Relaxed point defects in LaYSSe2 (P21/m)

Each is one defect in a periodic cell, named by the atoms that it adds and removes. Nearby atoms may have rearranged, and its site needn't be the most stable one. Unless it was free, the lattice is the bulk crystal's, which may come from another functional.

One S vacancy (La12S11Se24Y12, charge +2), loosely relaxed in r2SCAN:
59
Lattice="0.7105 9.8839 -6.9372 -0.7105 9.8839 6.9372 11.0836 0 6.9487" pbc="T T T"
Se 1.05 10.525 -5.044
La 1.601 7.377 -3.873
Se 3.667 9.229 -2.537
S 1.653 12.354 -1.584
Se 7.486 9.365 -0.992
Y 1.931 4.855 -0.413
Y 1.922 9.933 -0.448
Y 1.922 14.775 -0.447
La 5.045 7.432 -0.177
La 6.549 12.355 0.254
S 2.237 7.4 0.533
S 2.236 17.308 0.532
Y 9.857 9.575 0.565
Se 4.345 4.285 1.005
Se 4.326 10.509 1.022
Se 4.325 14.198 1.026
S 10.15 7.298 1.67
Se 0.338 4.301 1.894
Se 0.391 10.513 1.89
Se 0.392 14.194 1.893
Se 8.147 4.253 2.502
S 6.053 7.394 2.513
Se 8.14 10.61 2.45
Se 8.141 14.104 2.456
S 6.05 17.313 2.513
La 2.586 2.471 3.031
La 2.636 12.351 3.028
La 0.89 7.449 3.064
Y 5.546 4.919 3.45
Y 5.565 9.853 3.481
Y 5.564 14.856 3.484
La 10.261 12.354 3.871
La 8.491 7.304 3.986
La 8.488 17.398 3.982
S 5.06 2.469 4.449
Se 2.956 5.599 4.403
Se 2.966 9.241 4.428
S 5.146 12.354 4.379
Se 2.965 15.466 4.428
Se 10.691 9.208 5.01
Se 10.691 15.501 5.011
Se 10.611 5.39 5.087
S 0.943 12.354 5.315
Se 6.774 5.455 5.945
Se 6.74 9.156 5.922
Se 6.74 15.552 5.925
S 8.797 12.354 6.351
Y 1.219 9.968 6.522
La 4.333 7.393 6.762
La 5.988 12.356 7.126
Y 9.128 9.854 7.285
Y 9.129 14.853 7.288
Y 9.146 5.25 7.502
Se 3.635 10.537 7.942
S 9.44 7.526 8.607
Se 7.435 10.572 9.436
Y 4.839 9.904 10.387
La 9.679 12.352 10.578
Se 9.897 9.43 12.023

One Se vacancy (La12S12Se23Y12, charge +2), relaxed in r2SCAN:
59
Lattice="0.7105 9.8839 -6.9372 -0.7105 9.8839 6.9372 11.0836 0 6.9487" pbc="T T T"
Se 1.097 10.493 -5.027
La 1.514 7.359 -3.955
Y 6.015 9.798 -3.396
Se 3.577 9.144 -2.516
S 1.676 12.343 -1.594
Se 7.493 9.231 -1.105
Y 1.934 4.936 -0.392
Y 1.98 9.966 -0.375
Y 1.972 14.749 -0.437
La 5.051 7.374 -0.121
La 6.751 12.369 0.222
Y 9.861 9.819 0.433
S 2.252 17.295 0.511
S 2.252 7.438 0.588
Se 4.345 4.33 1.002
Se 4.392 10.517 0.984
Se 4.378 14.205 0.964
S 10.043 7.351 1.575
Se 0.361 4.393 1.926
Se 0.352 10.525 1.913
Se 0.401 14.205 1.927
Se 8.08 3.774 2.484
Se 8.142 10.52 2.536
S 6.186 17.4 2.467
S 6.068 7.356 2.553
Se 8.13 14.187 2.562
La 2.562 2.539 2.997
La 2.617 12.369 3.002
La 0.809 7.447 3.059
Y 5.544 9.849 3.449
Y 5.509 14.932 3.394
Y 5.582 4.862 3.476
La 10.253 12.37 3.876
La 8.507 7.471 3.962
La 8.521 17.126 4.109
S 5.158 12.392 4.212
Se 2.967 5.602 4.382
Se 2.955 9.248 4.413
Se 2.945 15.484 4.411
S 5.042 2.416 4.45
Se 10.677 5.567 5.042
Se 10.738 9.269 5.003
Se 10.687 15.371 5.106
S 1.069 12.384 5.411
Se 6.756 5.623 5.899
Se 6.709 9.319 6.018
Se 6.68 15.412 5.96
S 8.782 12.299 6.376
S 8.848 2.508 6.464
Y 1.236 9.942 6.537
La 4.347 7.416 6.719
La 5.913 12.436 6.879
Y 9.263 9.813 7.204
Y 9.112 5.083 7.413
Y 9.114 14.774 7.432
Se 3.67 10.562 7.959
S 9.292 7.528 8.609
La 9.691 12.47 11.014
Se 9.937 9.344 11.918

One La vacancy (La11S12Se24Y12, charge -3), loosely relaxed in r2SCAN:
59
Lattice="0.7105 9.8839 -6.9372 -0.7105 9.8839 6.9372 11.0836 0 6.9487" pbc="T T T"
Se 1.065 10.451 -5.002
La 1.508 7.406 -3.888
Y 6.089 9.975 -3.468
Se 3.674 9.021 -2.438
S 1.676 12.358 -1.46
Se 7.428 9.248 -1.026
Y 1.965 9.965 -0.447
Y 1.965 14.751 -0.447
Y 1.962 4.828 -0.293
La 5.056 7.338 -0.19
La 6.736 12.359 0.144
Y 9.867 9.817 0.453
S 2.253 7.398 0.585
S 2.254 17.318 0.583
Se 4.503 4.38 0.865
Se 4.359 10.55 1.006
Se 4.358 14.166 1.01
S 10.072 7.373 1.574
Se 0.351 4.385 1.932
Se 0.37 10.488 1.912
Se 0.373 14.225 1.911
Se 8.111 4.292 2.522
Se 8.152 10.559 2.544
Se 8.155 14.153 2.545
S 5.988 17.33 2.548
S 5.992 7.386 2.551
La 2.587 12.355 3.047
La 0.8 7.428 3.05
Y 5.544 9.88 3.44
Y 5.549 14.837 3.442
Y 5.375 4.856 3.47
La 8.471 7.346 3.926
La 10.482 12.357 3.865
La 8.465 17.365 3.924
Se 2.899 9.334 4.378
S 5.107 12.359 4.406
Se 2.9 15.382 4.374
S 5.05 2.474 4.483
Se 2.963 5.811 4.502
Se 10.701 9.235 5.041
Se 10.702 15.481 5.04
Se 10.712 5.54 5.051
S 0.923 12.358 5.37
Se 6.715 5.583 5.909
Se 6.784 9.21 5.875
Se 6.783 15.503 5.881
S 8.827 12.358 6.324
S 8.843 2.473 6.401
Y 1.246 10.004 6.643
La 4.346 7.493 6.747
La 6.053 12.356 7.123
Y 9.143 9.858 7.338
Y 9.144 14.858 7.339
Y 9.152 5.015 7.388
Se 3.79 10.449 7.8
S 9.364 7.458 8.512
Se 7.403 10.542 9.461
La 9.522 12.359 10.838
Se 9.997 9.289 11.983

One Y vacancy (La12S12Se24Y11, charge -3), relaxed in r2SCAN:
59
Lattice="0.7105 9.8839 -6.9372 -0.7105 9.8839 6.9372 11.0836 0 6.9487" pbc="T T T"
Se 1.092 10.483 -5.033
La 1.561 7.435 -3.861
Se 3.62 9.213 -2.514
S 1.706 12.338 -1.587
Se 7.456 9.378 -0.976
Y 1.984 4.883 -0.358
Y 1.951 9.918 -0.43
Y 1.922 14.765 -0.437
La 5.13 7.578 -0.331
La 6.753 12.313 0.082
Y 9.819 9.803 0.431
S 2.195 17.287 0.535
S 2.318 7.406 0.609
Se 4.364 10.552 1.007
Se 4.329 14.145 1.013
Se 4.348 4.185 1.051
S 10.137 7.389 1.594
Se 0.421 4.309 1.936
Se 0.389 10.503 1.9
Se 0.363 14.194 1.892
Se 8.125 4.305 2.522
S 6.009 7.414 2.485
Se 8.14 14.071 2.491
S 5.927 17.289 2.54
Se 8.171 10.502 2.603
La 2.601 12.359 3.037
La 2.791 2.174 3.057
La 0.784 7.409 3.061
Y 5.592 14.842 3.437
Y 5.49 4.924 3.513
Y 5.54 9.885 3.474
La 8.487 7.407 3.911
La 10.299 12.358 3.889
La 8.292 17.596 3.892
Se 2.913 9.262 4.349
S 5.156 2.477 4.411
Se 2.957 15.462 4.429
Se 2.942 5.694 4.46
S 5.076 12.353 4.469
Se 10.661 15.46 5.014
Se 10.722 5.571 5.059
Se 10.694 9.263 5.052
S 0.947 12.377 5.353
Se 6.753 5.623 5.936
Se 6.718 9.214 5.94
Se 6.736 15.582 5.898
S 8.764 12.36 6.341
S 8.886 2.477 6.414
Y 1.264 9.964 6.519
La 4.328 7.453 6.872
La 5.953 12.187 7.285
Y 9.099 14.883 7.308
Y 9.16 5 7.387
Y 9.131 9.849 7.382
Se 3.626 10.389 7.928
S 9.378 7.427 8.537
Se 7.463 10.556 9.467
La 9.521 12.332 10.811
Se 9.99 9.285 11.984

One interstitial S atom (La12S13Se24Y12, charge -2), loosely relaxed in r2SCAN:
61
Lattice="0.7105 9.8839 -6.9372 -0.7105 9.8839 6.9372 11.0836 0 6.9487" pbc="T T T"
Se 1.12 10.466 -5.014
La 1.83 7.414 -4.007
Se 3.592 9.402 -2.299
S 1.595 12.313 -1.55
Se 7.414 9.205 -1.046
Y 1.922 14.699 -0.439
Y 1.84 4.886 -0.287
Y 1.841 9.941 -0.287
La 5.025 7.415 -0.119
La 6.714 12.31 0.146
S 1.984 17.298 0.093
Y 9.839 9.803 0.418
S 2.242 7.413 0.673
Se 4.328 14.115 0.945
Se 4.332 4.276 1.056
Se 4.333 10.551 1.055
S 10.189 7.413 1.589
Se 0.409 14.247 1.921
Se 0.328 4.259 1.995
Se 0.326 10.569 1.994
Se 8.135 4.348 2.519
Se 8.137 10.481 2.516
Se 8.085 14.069 2.54
S 3.959 17.297 2.526
S 5.982 7.412 2.578
La 2.611 2.426 3.116
La 2.612 12.403 3.113
La 0.85 7.414 3.192
Y 5.448 15.171 3.296
Y 5.449 19.422 3.296
Y 5.542 4.889 3.504
Y 5.544 9.938 3.502
La 8.526 7.415 3.907
La 10.212 12.314 3.91
La 8.606 17.297 4.005
S 5.157 2.349 4.339
S 5.157 12.477 4.34
Se 2.951 5.53 4.398
Se 2.952 9.299 4.401
Se 2.882 15.313 4.64
Se 10.667 15.362 5.019
Se 10.656 5.554 5.099
Se 10.657 9.276 5.098
S 0.887 12.397 5.386
Se 6.719 5.579 5.926
Se 6.716 9.247 5.926
Se 6.702 15.508 5.891
S 8.818 2.461 6.431
S 8.819 12.366 6.429
Y 1.209 10.013 6.499
La 4.257 7.412 6.827
La 6.004 12.402 7.085
Y 9.079 5.014 7.425
Y 9.077 9.813 7.424
Y 9.125 14.907 7.355
Se 3.617 10.594 7.881
S 9.569 7.414 8.571
S 6.085 7.413 9.029
Se 7.375 10.641 9.478
La 9.502 12.399 10.848
Se 9.956 9.35 11.954

One interstitial Se atom (La12S12Se25Y12, charge -2), relaxed in r2SCAN:
61
Lattice="0.7105 9.8839 -6.9372 -0.7105 9.8839 6.9372 11.0836 0 6.9487" pbc="T T T"
Se 1.105 10.466 -5.006
La 1.709 7.415 -3.94
Se 3.585 9.457 -2.289
S 1.581 12.328 -1.542
Se 7.418 9.208 -1.044
Y 1.926 14.71 -0.421
Y 1.841 4.873 -0.283
Y 1.842 9.954 -0.282
La 5.016 7.415 -0.174
La 6.718 12.304 0.146
S 1.98 17.298 0.12
Y 9.84 9.811 0.411
S 2.245 7.413 0.659
Se 4.339 14.101 0.944
Se 4.33 4.271 1.061
Se 4.33 10.556 1.061
S 10.162 7.413 1.582
Se 0.395 14.247 1.931
Se 0.327 4.26 1.999
Se 0.326 10.568 1.999
Se 8.136 4.345 2.517
S 5.983 7.413 2.54
Se 8.139 10.483 2.517
Se 8.101 14.073 2.53
Se 3.923 17.298 2.578
La 2.604 2.424 3.124
La 2.606 12.404 3.125
La 0.85 7.415 3.184
Y 5.487 15.11 3.312
Y 5.487 19.483 3.312
Y 5.54 4.904 3.491
Y 5.542 9.924 3.49
La 8.504 7.415 3.905
La 10.219 12.318 3.902
La 8.617 17.297 4.003
S 5.162 2.367 4.338
S 5.164 12.46 4.34
Se 2.95 5.531 4.403
Se 2.951 9.297 4.405
Se 2.874 15.257 4.649
Se 10.677 15.363 5.021
Se 10.664 5.564 5.082
Se 10.666 9.266 5.081
S 0.872 12.382 5.395
Se 6.727 5.582 5.918
Se 6.726 9.243 5.918
Se 6.706 15.503 5.894
S 8.821 2.467 6.42
S 8.82 12.36 6.419
Y 1.214 10.002 6.517
La 4.278 7.412 6.801
La 6.006 12.404 7.084
Y 9.129 14.9 7.348
Y 9.09 5.018 7.413
Y 9.089 9.81 7.412
Se 3.628 10.606 7.881
S 9.572 7.414 8.562
S 6.086 7.413 9.029
Se 7.391 10.636 9.469
La 9.508 12.396 10.84
Se 9.967 9.35 11.958

One interstitial La atom (La13S12Se24Y12, charge +3), loosely relaxed in r2SCAN:
61
Lattice="0.7105 9.8839 -6.9372 -0.7105 9.8839 6.9372 11.0836 0 6.9487" pbc="T T T"
Se 1.165 10.324 -5.006
La 1.066 7.415 -3.627
Se 3.679 9.193 -2.444
S 1.683 12.259 -1.601
Se 7.452 9.209 -0.876
Y 1.965 14.646 -0.51
Y 1.926 4.897 -0.306
Y 1.926 9.93 -0.305
La 5.079 7.415 -0.056
S 2.202 17.297 -0.146
La 6.788 12.433 0.225
Y 9.89 9.856 0.442
S 2.279 7.413 0.617
Se 4.375 4.161 0.966
Se 4.375 10.667 0.966
Se 4.352 14.424 1.112
S 9.966 7.413 1.62
Se 0.356 4.253 1.919
Se 0.355 10.574 1.919
Se 0.453 14.389 1.931
La 3.563 17.298 2.217
Se 8.158 4.263 2.535
Se 8.159 10.564 2.535
Se 8.168 14.147 2.574
S 6.183 17.298 2.573
S 5.722 7.414 2.841
La 2.565 2.387 2.989
La 2.564 12.44 2.989
La 0.802 7.415 3.112
Y 5.597 4.772 3.402
Y 5.598 10.056 3.402
Y 5.719 0.098 3.641
Y 5.72 14.731 3.641
La 10.259 12.325 3.929
La 8.345 7.41 3.992
La 8.575 17.296 4.063
Se 2.92 5.415 4.221
Se 2.921 9.413 4.224
S 4.976 2.449 4.527
S 4.976 12.378 4.526
Se 2.968 15.519 4.493
Se 10.701 15.376 5.032
Se 10.641 5.563 5.085
Se 10.64 9.264 5.085
S 0.972 12.452 5.337
Se 6.732 5.524 5.917
La 4.39 7.412 5.892
Se 6.732 9.301 5.916
Se 6.741 15.505 6.062
S 8.84 2.485 6.423
Y 1.253 10.065 6.426
S 8.84 12.343 6.421
La 6.078 12.278 7.161
Y 9.138 5.017 7.42
Y 9.137 9.811 7.419
Y 9.177 14.856 7.379
Se 3.641 10.287 8.048
S 9.402 7.414 8.595
Se 7.457 10.564 9.511
La 9.547 12.386 10.867
Se 9.989 9.334 11.968

One interstitial Y atom (La12S12Se24Y13, charge +3), relaxed in r2SCAN:
61
Lattice="0.7105 9.8839 -6.9372 -0.7105 9.8839 6.9372 11.0836 0 6.9487" pbc="T T T"
Se 1.083 10.443 -5.004
La 1.087 7.413 -3.833
Se 3.7 9.197 -2.515
S 1.696 12.294 -1.583
Se 7.438 9.204 -0.921
Y 1.929 4.905 -0.359
Y 1.931 9.921 -0.36
Y 1.941 14.69 -0.448
La 5.089 7.415 -0.076
La 6.77 12.449 0.229
Y 9.853 9.875 0.418
S 2.078 17.297 0.394
S 2.298 7.413 0.576
Se 4.349 4.164 0.975
Se 4.35 10.663 0.975
Se 4.343 14.451 1.131
S 9.923 7.413 1.544
Se 0.39 4.309 1.906
Se 0.389 10.518 1.903
Se 0.371 14.269 1.931
Y 3.695 17.298 2.424
Se 8.124 4.245 2.522
Se 8.125 10.583 2.519
Se 8.204 14.166 2.546
S 6.211 17.298 2.482
S 5.814 7.413 2.717
La 2.559 2.423 2.997
La 0.825 7.415 3.049
La 2.558 12.404 2.994
Y 5.558 4.833 3.409
Y 5.56 9.992 3.408
Y 5.748 0.145 3.606
Y 5.747 14.682 3.607
La 10.269 12.331 3.913
La 8.377 7.417 3.964
La 8.592 17.299 4.033
Se 2.922 5.536 4.348
Se 2.923 9.292 4.347
Se 2.989 15.514 4.423
S 4.979 2.474 4.516
S 4.978 12.352 4.513
Se 10.668 5.571 5.032
Se 10.67 9.258 5.034
Se 10.718 15.406 5.047
S 0.988 12.417 5.353
Se 6.739 5.55 5.904
Se 6.737 9.278 5.906
Se 6.727 15.51 6.015
La 4.431 7.414 6.176
S 8.809 2.495 6.388
S 8.811 12.331 6.386
Y 1.229 10.021 6.487
La 6.059 12.264 7.164
Y 9.168 5.02 7.371
Y 9.167 9.806 7.37
Y 9.139 14.835 7.355
Se 3.63 10.259 8.068
S 9.407 7.414 8.558
Se 7.494 10.548 9.483
La 9.56 12.38 10.853
Se 10.006 9.304 11.982
